Relaxed surfaces of In3AsSe3 (Cm)

Miller indices refer to the conventional cell with roughly a = 13.9 Å, b = 4.1 Å, c = 7.2 Å, beta = 99.9°. A slab's termination, or an adsorbate's site, needn't be the most stable one. Unless it was free, the lattice is the bulk crystal's, which may come from another functional.

A (001) slab (4 As, 12 In and 12 Se atoms), relaxed in r2SCAN with the first 10 atoms held:
28
Lattice="7.2954 0 0 -2.3929 8.0064 0 0 0 28.7191" pbc="T T F"
Se 2.646 0.791 12.944
Se 1.45 4.794 12.944
In 1.305 2.57 14.36
In 0.108 6.574 14.36
Se 6.105 1.825 14.639
Se 4.909 5.828 14.639
In 5.104 3.706 16.262
In 3.908 7.709 16.262
As 2.588 2.954 16.601
As 1.391 6.957 16.601
Se 4.961 1.514 6.821
Se 3.703 5.427 7.116
In 2.393 7.467 8.253
In 3.681 2.991 8.459
As 1.175 2.485 8.836
In 5.097 5.86 9.233
As 0.271 6.631 9.545
In 1.325 0.63 10.605
In 0.382 4.211 10.56
Se 5.031 3.696 10.731
Se 3.759 7.606 10.681
In 2.44 0.704 18.036
In 1.41 4.774 18.083
Se -0.029 0.334 18.512
Se -1.243 4.548 18.493
In 4.127 3.277 19.865
Se 3.914 0.84 20.185
Se 2.492 5.105 20.376

A (010) slab (5 As, 15 In and 15 Se atoms), relaxed in r2SCAN:
35
Lattice="7.2929 0 0 -2.3449 13.7817 0 0 0 22.6964" pbc="T T F"
Se 6.663 2.041 6.084
As 5.184 5.872 6.835
Se 0.078 13.039 6.971
Se 2.323 9.245 7.19
In 0.103 0.079 7.476
In 5.099 3.388 7.52
In 2.935 6.862 7.594
In -1.09 6.872 9.115
Se -0.978 9.405 9.151
In 3.837 9.933 9.169
As 3.626 12.615 9.237
In 1.185 13.57 9.199
Se 3.489 2.464 9.333
Se 1.304 5.642 9.27
Se 0.123 2.393 11.348
In 5.024 3.267 11.348
As 5.06 5.893 11.348
In 2.556 6.714 11.348
Se 2.377 9.32 11.348
Se -0.016 12.603 11.348
In 4.821 13.628 11.348
Se 3.489 2.464 13.364
Se 1.304 5.642 13.427
Se -0.978 9.405 13.545
In 3.837 9.933 13.527
As 3.626 12.615 13.46
In 1.185 13.57 13.497
In -1.09 6.872 13.581
In 2.935 6.862 15.102
In 0.103 0.079 15.22
In 5.099 3.388 15.177
Se 2.323 9.245 15.506
Se 0.078 13.039 15.726
As 5.184 5.872 15.862
Se 6.663 2.041 16.612

A (001) slab (2 As, 6 In and 6 Se atoms), relaxed in r2SCAN with the first 6 atoms held:
14
Lattice="4.1782 0 0 2.0891 6.9899 0 0 0 27.1451" pbc="T T F"
As 2.089 2.102 10.827
In 4.178 1.236 12.17
Se 2.089 5.773 12.786
Se 4.178 2.762 14.36
In 2.089 1.986 15.775
Se 4.178 6.372 16.054
Se 4.178 1.465 7.115
In 2.089 0.852 8.452
Se 4.178 5.2 8.907
In 2.089 4.716 10.443
In 2.089 5.956 17.643
As 2.089 3.332 18.093
In 4.178 2.28 19.203
Se 2.089 6.907 20.022

A (20-1) slab (3 As, 9 In and 9 Se atoms), relaxed in r2SCAN with the first 10 atoms held:
21
Lattice="4.1782 0 0 2.0891 9.2164 0 0 0 29.7136" pbc="T T F"
As 2.089 1.613 11.474
In 4.178 0.023 11.638
Se 4.178 5.05 12.623
In 2.089 3.521 13.31
Se 2.089 8.486 14.199
In 4.178 6.897 14.479
Se 2.089 2.382 15.563
As 4.178 5.986 16.926
In 2.089 4.397 17.091
Se 4.178 0.207 18.075
Se 2.089 0.647 7.138
In 2.089 8.721 8.159
Se 4.178 3.996 8.289
In 2.089 2.784 9.108
Se 2.089 7.182 10.088
In 4.178 7.899 18.749
Se 2.089 3.633 19.62
In 4.178 2.04 20.019
Se 4.178 6.836 21.041
In 4.178 9.138 22.095
As 4.178 1.413 22.563

A (31-1) slab (4 As, 12 In and 12 Se atoms), relaxed in r2SCAN with the first 11 atoms held:
28
Lattice="8.405 0 0 -4.1329 8.4295 0 0 0 26.0576" pbc="T T F"
Se -0.078 6.148 11.389
Se 0.003 1.832 11.542
As 4.252 1.895 11.53
Se 4.405 6.276 11.496
In 4.236 4.158 12.869
In 0.062 4.058 12.96
In 0.211 8.191 13.097
Se -2.155 8.236 14.353
Se 6.331 3.92 14.505
As 2.175 3.983 14.493
Se 2.328 8.364 14.46
Se -1.464 3.978 8.347
Se -3.268 8.14 8.326
As 2.707 8.267 8.27
Se 2.612 4.231 8.551
In 5.096 5.457 9.091
In 6.354 1.934 9.847
In 2.083 2.003 9.987
In 2.127 6.383 10.048
In 1.673 1.825 16.036
In 2.474 6.065 16.07
In -1.598 6.242 16.083
In 5.462 0.606 16.94
Se -0.549 1.837 17.486
Se 4.652 6.152 17.495
As 0.505 6.565 17.68
Se 3.49 2.077 17.819
In 1.106 0.136 19.221

A (310) slab (4 As, 12 In and 12 Se atoms), relaxed in r2SCAN with the first 11 atoms held:
28
Lattice="7.2929 0 0 -1.1725 9.3146 0 0 0 27.5913" pbc="T T F"
As 3.752 5.169 11.846
In 1.318 5.867 12.481
Se 5.126 9.238 12.723
In 3.858 0.4 13.156
Se 0.052 3.72 13.352
In 4.931 4.561 14.117
Se 1.156 7.801 14.239
As 3.752 2.357 14.937
In 1.318 3.056 15.572
Se 5.126 6.427 15.814
In 2.686 6.903 16.247
Se 1.351 0.556 7.398
In 6.291 0.626 8.33
As 3.795 7.749 8.541
Se 5.657 3.094 8.592
In 1.441 8.635 9.241
Se 0.079 6.557 10.282
In 3.923 3.036 10.351
In 4.904 7.416 10.898
Se 2.317 1.207 11.179
Se 0.057 0.819 16.285
In 4.921 1.479 17.205
Se 1.112 5.007 17.313
In 1.675 0.42 18.322
As 2.767 8.567 18.305
Se 5.126 3.478 18.872
In 2.657 3.661 18.952
Se 1.08 2.091 20.155

A (201) slab (9 As, 27 In and 27 Se atoms), relaxed in r2SCAN with the first 24 atoms held:
63
Lattice="11.1135 0 0 -2.3562 12.3111 0 0 0 28.1519" pbc="T T F"
As 5.712 1.093 11.774
As 4.927 5.197 11.774
As 4.142 9.301 11.774
Se 1.529 0.293 12.894
Se 0.743 4.396 12.894
Se -0.042 8.5 12.894
In 5.548 3.189 13.355
In 4.763 7.293 13.355
In 3.978 11.396 13.355
Se 8.093 3.676 13.997
Se 7.307 7.78 13.997
Se 6.522 11.883 13.997
In 1.876 2.486 14.393
In 1.09 6.59 14.393
In 0.305 10.693 14.393
Se 4.134 2.918 15.434
Se 3.349 7.022 15.434
Se 2.563 11.126 15.434
In 8.828 1.69 15.573
In 8.042 5.793 15.573
In 7.257 9.897 15.573
As 0.154 2.156 16.378
As -0.631 6.26 16.378
As -1.417 10.364 16.378
As 8.046 12.211 7.526
Se 6.191 3.203 8.217
Se 6.254 7.546 8.313
Se 5.786 11.693 8.263
In -1.647 10.392 8.931
In 8.944 7.705 9.004
In -0.069 1.554 9.44
Se 2.342 2.571 9.438
Se 1.588 6.707 9.369
Se 0.937 10.855 9.408
In 7.391 1.565 9.74
In 6.625 5.27 9.693
In 6.032 9.57 9.967
Se 9.107 5.575 10.314
In 2.461 4.853 10.907
In 1.719 8.747 10.886
In 3.311 0.648 10.976
Se 9.419 2.135 11.213
Se 8.203 10.006 11.223
Se 5.502 9.546 17.409
Se 7.058 1.335 17.595
Se 6.297 5.504 17.628
In 0.902 0.143 17.921
In 0.24 4.326 17.906
In -0.988 8.322 17.947
Se 1.597 8.836 18.155
In 7.742 3.608 18.634
In 5.734 11.598 19.101
Se 3.077 0.758 19.249
Se 2.446 4.597 19.238
In 6.517 7.816 19.174
In 2.883 7.058 19.513
In 2.082 10.967 19.533
Se 9.763 4.018 20.033
Se 8.105 12.05 19.977
Se 8.865 8.03 20.11
As 4.179 10.614 21.046
As 4.649 8.179 21.066
In 0.648 2.034 21.229
